Relaxed structures from a DFT study of F on O's site in amorphous In-Ga-Zn oxide (In:Ga:Zn = 1:3:6)

They can include metastable forms and reference structures, such as a clean host or a free molecule. Learned potentials proposed many of the starting structures, and made any amorphous part.

A periodic cell (FGa21In7O83Zn42, charge +1), relaxed in r2SCAN:
154
Lattice="12.533 0 0 0 12.533 0 0 0 12.533" pbc="T T T"
Zn 12.202 8.687 0.102
Ga 12.333 5.528 0.182
Ga 5.651 9.843 0.161
Zn 8.1 0.57 0.328
Zn 10.589 2.532 0.269
O 1.595 5.145 0.334
Zn 9.798 10.329 0.392
In 8.279 4.491 0.542
Zn 2.692 11.121 0.603
O 6.239 4.932 0.753
O 3.76 7.53 0.868
O 8.172 9.471 0.938
O 11.666 10.451 0.937
O 11.366 4.213 1.026
O 8.528 2.465 1.169
O 12.024 7.068 1.237
O 11.421 1.127 1.349
Zn 4.777 0.934 1.517
Zn 2.646 6.12 1.549
O 1.863 9.684 1.608
O 6.72 0.301 1.703
O 3.086 0.012 1.873
O 5.119 10.091 1.89
O 8.842 5.646 2.223
Zn 10.399 6.702 2.237
Zn 5.462 4.207 2.327
Zn 0.255 10.363 2.51
Zn 7.349 1.884 2.668
In 3.459 8.896 2.663
Zn 8.121 8.882 2.73
O 5.123 2.393 2.756
Zn 12.09 4.079 2.797
O 4.017 5.359 2.854
Zn 6.099 11.429 2.9
Ga 11.542 0.864 3.13
Zn 0.298 7.346 3.1
O 9.961 8.385 3.12
O 2.125 7.024 3.287
O 0.343 12.15 3.329
Ga 2.174 12.374 3.444
O 9.875 0.325 3.746
O 1.326 4.096 3.668
O 11.61 5.869 3.658
Ga 8.119 5.85 3.914
O 7.316 7.544 3.921
O 7.582 10.484 3.855
O 11.47 2.546 3.997
O 6.528 4.929 3.964
Zn 5.347 6.512 3.964
O 0.015 9.107 3.988
Ga 2.589 5.326 4.079
O 5.114 0.076 4.298
Ga 4.28 1.776 4.291
O 4.581 8.272 4.263
O 2.641 10.761 4.317
O 2.497 1.327 4.496
O 7.71 2.226 4.476
Ga 9.034 11.458 4.512
Ga 10.808 8.856 4.632
Zn 9.6 2.16 4.683
Zn 0.577 3.225 5.2
Zn 6.524 3.463 5.325
In 6.472 8.959 5.32
Zn 1.324 9.728 5.342
O 9.281 5.356 5.369
Ga 11.124 5.801 5.416
O 10.139 10.327 5.495
O 4.678 2.977 5.611
Zn 3.889 11.38 5.639
O 3.277 5.502 5.749
Zn 6.416 12.486 5.694
O 11.149 7.571 5.935
Zn 3.676 7.452 6.005
O 8.305 12.128 6.069
O 5.565 10.66 6.168
O 5.618 7.243 6.316
O 12.506 1.177 6.428
O 11.965 4.495 6.385
Zn 1.969 1.31 6.516
O 2.215 8.48 6.509
O 9.489 2.651 6.67
O 1.893 3.284 6.804
Ga 3.677 3.917 6.888
O 7.073 4.505 6.91
O 7.814 9.331 6.934
O 0.261 10.43 6.946
O 3.362 0.123 7.015
Ga 8.895 4.406 6.985
O 6.294 0.991 7.349
Zn 11.345 2.575 7.267
Ga 9.227 10.666 7.302
Ga 12.13 12.106 7.264
Zn 11.659 8.706 7.364
Ga 6.082 5.958 7.462
In 8.366 0.932 7.69
Zn 0.793 4.508 7.939
Zn 6.431 10.569 7.915
O 10.415 12.134 7.877
Ga 4.602 0.956 8.082
O 4.543 5.176 8.121
Zn 1.692 9.197 8.131
O 10.055 9.265 8.32
O 4.101 2.666 8.427
Zn 8.344 8.269 8.453
O 9.409 5.093 8.65
O 7.99 11.495 8.674
F 0.589 0.301 8.835
O 11.983 3.375 8.899
O 7.033 6.759 8.886
O 0.017 8.34 9.033
O 5.194 9.662 9.004
O 1.58 5.781 9.152
O 9.27 1.685 9.332
O 2.345 10.328 9.445
Zn 3.441 6.044 9.497
Zn 5.098 3.73 9.64
O 4.62 12.445 9.685
Ga 7.985 5.44 9.815
O 7.011 3.879 9.915
Zn 10.329 0.14 10.015
Zn 10.738 4.383 10.022
Zn 5.938 8.259 10.049
Zn 10.988 9.409 10.022
Ga 4.044 10.657 9.953
Zn 0.196 2.13 10.136
Ga 0.493 6.928 10.12
O 7.873 9.025 10.182
Zn 0.949 11.282 10.165
Ga 8.196 2.567 10.492
O 4.183 7.428 10.541
O 11.623 11.179 10.506
Zn 7.994 10.964 10.561
O 1.844 2.531 10.88
O 11.819 5.753 10.943
O 4.176 4.767 11.023
Ga 5.641 0.325 11.194
O 11.372 1.382 11.222
O 7.156 1.309 11.255
O 9.458 3.607 11.395
Zn 2.461 4.134 11.532
O 8.283 6.041 11.522
O 1.093 7.961 11.529
Zn 2.628 1.09 11.727
O 10.399 8.712 11.721
O 6.372 11.216 11.668
Zn 2.917 8.394 11.791
O 3.902 10.167 11.802
O 9.276 11.901 11.837
O 1.475 12.103 11.898
In 8.39 8.046 11.952
O 6.216 8.148 12.131
O 4.424 1.196 12.199
In 5.102 6.318 12.247
In 11.944 12.287 12.433

A periodic cell (FGa21In7O83Zn42, charge +1), relaxed in HSE06:
154
Lattice="12.533 0 0 0 12.533 0 0 0 12.533" pbc="T T T"
Zn 12.179 8.669 0.095
Ga 5.624 9.842 0.144
Ga 12.341 5.522 0.181
Zn 8.078 0.567 0.314
Zn 10.578 2.535 0.28
O 1.6 5.152 0.334
Zn 9.807 10.321 0.361
In 8.259 4.499 0.531
Zn 2.699 11.121 0.624
O 6.229 4.942 0.734
O 3.763 7.522 0.856
O 8.207 9.433 0.937
O 11.671 10.447 0.933
O 11.389 4.203 1.024
O 8.514 2.481 1.146
O 12.025 7.056 1.237
O 11.382 1.103 1.353
Zn 4.781 0.953 1.518
Zn 2.647 6.121 1.553
O 1.889 9.685 1.636
O 6.718 0.302 1.706
O 3.091 0.027 1.879
O 5.115 10.09 1.876
O 8.838 5.634 2.213
Zn 10.408 6.673 2.246
Zn 5.455 4.224 2.321
Zn 0.266 10.366 2.509
In 3.482 8.871 2.642
Zn 7.356 1.888 2.658
Zn 8.14 8.879 2.738
O 5.128 2.407 2.757
Zn 12.102 4.066 2.8
O 4.02 5.372 2.856
Zn 6.107 11.421 2.894
Ga 11.541 0.859 3.131
Zn 0.297 7.348 3.105
O 9.958 8.339 3.151
O 2.124 7.018 3.284
O 0.355 12.164 3.3
Ga 2.179 12.388 3.448
O 1.343 4.098 3.665
O 11.623 5.857 3.665
O 9.894 0.311 3.776
O 6.538 4.933 3.949
Ga 8.124 5.853 3.906
O 7.314 7.542 3.928
O 7.593 10.483 3.851
O 11.483 2.536 3.995
Zn 5.357 6.511 3.982
O 0.006 9.109 3.987
Ga 2.597 5.33 4.075
O 5.128 0.086 4.297
Ga 4.293 1.779 4.29
O 4.581 8.275 4.251
O 2.625 10.795 4.343
O 2.512 1.337 4.496
O 7.727 2.241 4.46
Ga 9.038 11.45 4.524
Ga 10.811 8.844 4.64
Zn 9.61 2.144 4.7
Zn 0.59 3.242 5.198
Zn 6.534 3.47 5.309
In 6.475 8.95 5.319
Zn 1.319 9.738 5.342
O 9.284 5.357 5.366
Ga 11.123 5.795 5.415
O 10.13 10.308 5.498
O 4.69 2.979 5.608
Zn 3.898 11.393 5.641
O 3.285 5.504 5.74
Zn 6.419 12.481 5.702
O 11.163 7.559 5.935
Zn 3.665 7.459 5.993
O 5.572 10.65 6.149
O 8.31 12.126 6.074
O 5.615 7.239 6.302
O 12.512 1.169 6.448
O 11.967 4.492 6.382
Zn 1.976 1.314 6.513
O 2.225 8.506 6.514
O 9.489 2.651 6.683
O 1.904 3.292 6.805
Ga 3.688 3.916 6.88
O 7.079 4.519 6.895
O 7.81 9.323 6.927
O 0.245 10.431 6.95
O 3.376 0.135 7.018
Ga 8.893 4.404 6.981
Zn 11.351 2.577 7.272
Ga 9.223 10.659 7.305
Ga 12.121 12.104 7.275
O 6.305 0.978 7.361
Zn 11.647 8.702 7.368
Ga 6.082 5.96 7.452
In 8.369 0.912 7.701
Zn 0.794 4.506 7.942
Zn 6.428 10.557 7.9
O 10.409 12.124 7.88
Ga 4.611 0.963 8.083
O 4.546 5.179 8.109
Zn 1.672 9.217 8.131
O 10.048 9.261 8.319
O 4.115 2.67 8.421
Zn 8.34 8.267 8.449
O 9.399 5.098 8.644
O 7.988 11.481 8.667
F 0.576 0.296 8.846
O 11.984 3.38 8.908
O 7.029 6.752 8.876
O 0.014 8.336 9.03
O 5.193 9.677 9.012
O 1.578 5.795 9.147
O 9.25 1.669 9.338
O 2.341 10.348 9.441
Zn 3.443 6.038 9.49
Zn 5.1 3.741 9.637
O 4.622 12.451 9.684
Ga 7.978 5.438 9.81
O 7.014 3.879 9.904
Ga 4.037 10.669 9.947
Zn 10.316 0.135 10.046
Zn 10.731 4.402 10.018
Zn 5.931 8.261 10.041
Zn 10.997 9.415 10.014
Ga 0.493 6.931 10.12
Zn 0.186 2.139 10.154
O 7.864 9.014 10.179
Zn 0.956 11.301 10.189
Ga 8.19 2.569 10.49
O 4.184 7.422 10.538
O 11.627 11.178 10.527
Zn 7.962 10.953 10.554
O 1.821 2.533 10.93
O 11.828 5.755 10.945
O 4.177 4.777 11.021
Ga 5.629 0.331 11.194
O 7.139 1.318 11.248
O 11.369 1.376 11.241
O 9.442 3.619 11.387
O 8.271 6.048 11.514
O 1.087 7.968 11.521
Zn 2.478 4.129 11.55
O 10.391 8.701 11.7
O 6.352 11.221 11.672
Zn 2.61 1.099 11.778
Zn 2.917 8.387 11.779
O 3.889 10.17 11.792
O 9.251 11.889 11.822
In 8.384 8.045 11.939
O 1.468 12.105 11.929
O 6.209 8.156 12.125
O 4.419 1.198 12.201
In 5.104 6.329 12.235
In 11.947 12.287 12.446

A periodic cell (FGa21In7O83Zn42, charge -1), relaxed in r2SCAN:
154
Lattice="12.533 0 0 0 12.533 0 0 0 12.533" pbc="T T T"
Ga 12.483 5.792 0.052
Ga 5.48 9.868 0.117
Zn 8.002 0.519 0.224
Zn 9.99 10.55 0.337
In 0.015 0.166 0.396
Zn 10.635 2.656 0.402
In 8.237 4.452 0.451
Zn 2.332 11.033 0.513
O 6.211 4.865 0.71
O 1.567 5.05 0.672
O 3.798 7.624 0.828
O 11.431 4.47 0.93
O 8.545 9.418 0.975
O 8.726 2.379 1.061
O 11.995 7.25 1.155
O 11.259 11.39 1.443
Zn 4.72 0.949 1.547
Zn 2.711 6.263 1.561
O 6.737 0.4 1.731
O 1.676 9.637 1.748
O 11.989 1.84 1.784
O 5.05 10.13 1.866
O 3.036 12.403 1.885
Zn 0.395 3.669 2.003
O 8.848 5.453 2.147
Zn 10.642 6.06 2.178
Zn 5.507 4.16 2.368
Zn 0.005 10.415 2.497
Zn 7.906 1.663 2.698
O 4.711 2.478 2.687
Zn 8.199 8.782 2.688
In 3.375 9.039 2.736
O 4.071 5.418 2.818
Zn 6.046 11.471 2.851
Zn 0.284 7.377 3.006
Ga 11.523 0.866 3.307
O 2.11 7.028 3.315
O 9.691 7.645 3.403
O 9.693 0.388 3.501
O 0.288 12.109 3.528
Ga 2.118 12.318 3.469
O 1.505 3.91 3.566
O 11.864 5.771 3.68
O 7.518 10.425 3.684
Ga 8.228 5.989 3.82
O 7.129 7.545 3.779
O 6.613 4.965 3.9
Zn 5.361 6.541 3.858
O 12.323 9.071 3.909
Ga 2.606 5.302 4.006
O 5.023 0.112 4.237
O 4.509 8.29 4.249
Ga 4.14 1.811 4.284
O 2.586 10.682 4.328
Ga 8.934 11.471 4.336
O 7.774 2.283 4.461
O 2.411 1.23 4.59
O 11.499 2.185 4.626
Ga 10.643 8.617 4.598
Zn 9.607 2.199 4.896
Zn 0.521 3.312 5.102
Zn 6.532 3.526 5.24
In 6.384 8.975 5.207
O 9.933 10.178 5.232
O 9.319 5.294 5.315
Ga 11.172 5.714 5.35
Zn 1.143 9.691 5.258
O 4.692 2.979 5.595
Zn 3.804 11.382 5.635
Zn 6.274 0.04 5.663
O 3.227 5.474 5.708
Zn 3.604 7.438 5.935
O 8.103 12.097 5.853
O 11.139 7.462 5.966
O 5.489 10.656 6.104
O 5.551 7.263 6.293
O 11.949 4.44 6.431
O 2.126 8.468 6.426
Zn 1.898 1.244 6.631
O 1.88 3.248 6.736
Ga 3.65 3.912 6.85
O 7.729 9.244 6.834
O 9.483 2.661 6.852
O 7.08 4.548 6.863
O 0.163 10.326 6.918
O 3.399 0.12 7.026
Ga 8.904 4.439 6.974
Ga 9.12 10.576 7.049
O 10.177 12.129 7.225
O 0.109 0.961 7.254
O 6.311 1.044 7.344
Zn 11.672 8.603 7.342
Zn 11.376 2.429 7.377
Ga 6.061 5.98 7.417
In 8.405 0.805 7.634
Ga 11.919 11.86 7.611
Zn 6.345 10.521 7.824
Zn 0.781 4.412 7.914
Zn 1.679 9.3 8.019
Ga 4.62 0.981 8.08
O 4.538 5.166 8.099
O 10.023 9.268 8.173
O 4.053 2.673 8.445
Zn 8.342 8.26 8.387
O 7.918 11.404 8.543
O 9.425 5.139 8.639
O 7.031 6.765 8.843
O 12.05 3.305 9.042
O 1.606 5.783 8.984
O 0.031 8.396 9.049
O 5.177 9.659 9.033
O 2.289 10.428 9.341
O 9.242 1.525 9.387
Zn 3.428 6.01 9.509
O 11.64 11.497 9.488
Zn 5.098 3.756 9.606
O 4.678 12.431 9.64
Ga 8 5.47 9.8
Zn 11.011 9.617 9.844
O 7.008 3.908 9.869
Ga 3.978 10.695 9.885
F 1.501 0.661 9.96
Zn 10.743 4.384 10.007
Ga 0.502 6.884 9.956
Zn 5.993 8.269 10.052
O 7.91 9.003 10.14
Zn 0.898 11.326 10.28
Zn 10.351 0.241 10.379
Zn 0.287 2.22 10.42
Ga 8.16 2.544 10.425
Zn 7.862 10.955 10.437
O 4.27 7.38 10.522
O 11.815 5.792 10.843
O 4.157 4.772 11.048
Ga 5.528 0.362 11.213
O 7.011 1.422 11.277
O 9.398 3.639 11.308
O 8.257 6.129 11.501
O 1.22 7.504 11.548
O 11.406 1.372 11.567
O 10.575 9.02 11.6
Zn 2.931 8.342 11.69
O 3.772 10.165 11.743
O 6.305 11.256 11.699
O 9.131 11.87 11.659
O 1.502 2.654 11.832
Zn 2.646 4.064 11.84
In 8.559 8.142 11.92
O 0.633 10.547 11.992
Zn 2.377 0.977 12.144
O 4.266 1.161 12.216
O 6.28 8.245 12.157
In 5.184 6.378 12.268
Zn 12.444 8.797 12.442

A periodic cell (FGa21In7O83Zn42, charge -1), relaxed in HSE06:
154
Lattice="12.533 0 0 0 12.533 0 0 0 12.533" pbc="T T T"
Ga 12.486 5.792 0.052
Ga 5.466 9.863 0.11
Zn 7.985 0.525 0.214
Zn 9.986 10.54 0.331
In 0.019 0.177 0.413
Zn 10.623 2.655 0.421
In 8.229 4.472 0.443
Zn 2.323 11.018 0.527
O 6.208 4.885 0.686
O 1.57 5.062 0.676
O 3.804 7.615 0.812
O 11.441 4.468 0.928
O 8.562 9.382 0.972
O 8.707 2.403 1.053
O 11.997 7.239 1.158
O 11.278 11.371 1.418
Zn 4.708 0.958 1.544
Zn 2.701 6.288 1.574
O 6.732 0.4 1.726
O 11.98 1.843 1.796
O 1.697 9.635 1.786
O 5.061 10.118 1.864
O 3.057 12.384 1.896
Zn 0.413 3.658 1.985
O 8.846 5.471 2.13
Zn 10.655 6.025 2.179
Zn 5.498 4.178 2.349
Zn 0.013 10.418 2.506
Zn 7.881 1.681 2.684
O 4.73 2.483 2.69
Zn 8.204 8.79 2.698
O 4.067 5.425 2.813
In 3.392 9.065 2.752
Zn 6.063 11.464 2.847
Zn 0.279 7.379 3.017
Ga 11.538 0.876 3.325
O 2.103 7.02 3.327
O 9.675 7.634 3.431
O 9.72 0.379 3.521
O 0.305 12.123 3.511
Ga 2.133 12.316 3.469
O 1.501 3.92 3.562
O 11.855 5.779 3.695
O 7.538 10.435 3.686
Ga 8.24 6.01 3.811
Zn 5.365 6.547 3.84
O 7.125 7.556 3.79
O 6.626 4.981 3.874
O 12.31 9.072 3.917
Ga 2.608 5.3 4.001
O 5.043 0.116 4.24
O 4.51 8.29 4.246
Ga 4.16 1.806 4.283
O 2.588 10.69 4.343
O 7.779 2.296 4.443
Ga 8.948 11.47 4.35
O 2.436 1.222 4.586
O 11.504 2.182 4.643
Ga 10.638 8.61 4.61
Zn 9.603 2.165 4.908
Zn 0.516 3.333 5.098
Zn 6.54 3.548 5.217
In 6.381 8.961 5.218
O 9.931 10.17 5.242
O 9.316 5.299 5.32
Zn 1.144 9.687 5.266
Ga 11.161 5.718 5.358
O 4.705 2.979 5.588
Zn 3.819 11.396 5.634
Zn 6.288 0.034 5.671
O 3.236 5.466 5.696
Zn 3.595 7.431 5.929
O 8.121 12.108 5.859
O 11.141 7.46 5.972
O 5.502 10.649 6.09
O 5.544 7.274 6.305
O 11.949 4.447 6.429
O 2.132 8.476 6.435
Zn 1.902 1.245 6.631
O 1.889 3.25 6.735
Ga 3.659 3.906 6.839
O 7.08 4.562 6.848
O 7.729 9.244 6.831
O 9.475 2.654 6.857
O 0.154 10.324 6.927
O 3.409 0.128 7.026
Ga 8.898 4.431 6.969
Ga 9.121 10.572 7.056
O 0.107 0.95 7.249
O 10.176 12.121 7.242
Zn 11.663 8.603 7.349
O 6.319 1.017 7.362
Zn 11.377 2.426 7.372
Ga 6.06 5.982 7.413
Ga 11.916 11.857 7.623
In 8.406 0.788 7.652
Zn 6.346 10.516 7.815
Zn 0.78 4.403 7.915
Zn 1.662 9.302 8.028
Ga 4.625 0.98 8.083
O 4.539 5.166 8.086
O 10.018 9.264 8.175
O 4.07 2.674 8.432
Zn 8.335 8.263 8.387
O 7.922 11.393 8.543
O 9.412 5.134 8.632
O 7.029 6.759 8.839
O 12.04 3.302 9.041
O 1.603 5.78 8.983
O 5.185 9.678 9.042
O 0.029 8.38 9.051
O 2.294 10.435 9.337
O 9.22 1.516 9.398
Zn 3.431 6.007 9.495
O 11.642 11.496 9.498
Zn 5.093 3.766 9.604
O 4.669 12.437 9.646
Ga 7.995 5.466 9.796
Zn 11.012 9.615 9.838
O 7.006 3.908 9.858
Ga 3.976 10.701 9.886
F 1.492 0.658 9.967
Zn 10.733 4.39 10
Ga 0.5 6.871 9.956
Zn 5.987 8.271 10.046
O 7.907 8.998 10.143
Zn 0.901 11.317 10.297
Zn 10.343 0.242 10.397
Zn 0.272 2.214 10.427
Ga 8.147 2.549 10.426
Zn 7.845 10.95 10.44
O 4.266 7.38 10.514
O 11.819 5.782 10.845
O 4.156 4.782 11.044
Ga 5.517 0.362 11.216
O 6.997 1.424 11.269
O 9.373 3.653 11.304
O 8.262 6.137 11.488
O 1.219 7.48 11.543
O 11.398 1.371 11.585
O 10.564 9.008 11.587
Zn 2.926 8.338 11.685
O 3.77 10.165 11.739
O 6.289 11.258 11.701
O 9.118 11.863 11.663
O 1.503 2.679 11.808
Zn 2.64 4.091 11.846
In 8.553 8.14 11.91
O 0.659 10.5 11.991
Zn 2.367 1.002 12.13
O 6.271 8.247 12.147
O 4.258 1.161 12.214
In 5.177 6.39 12.254
Zn 12.426 8.772 12.416
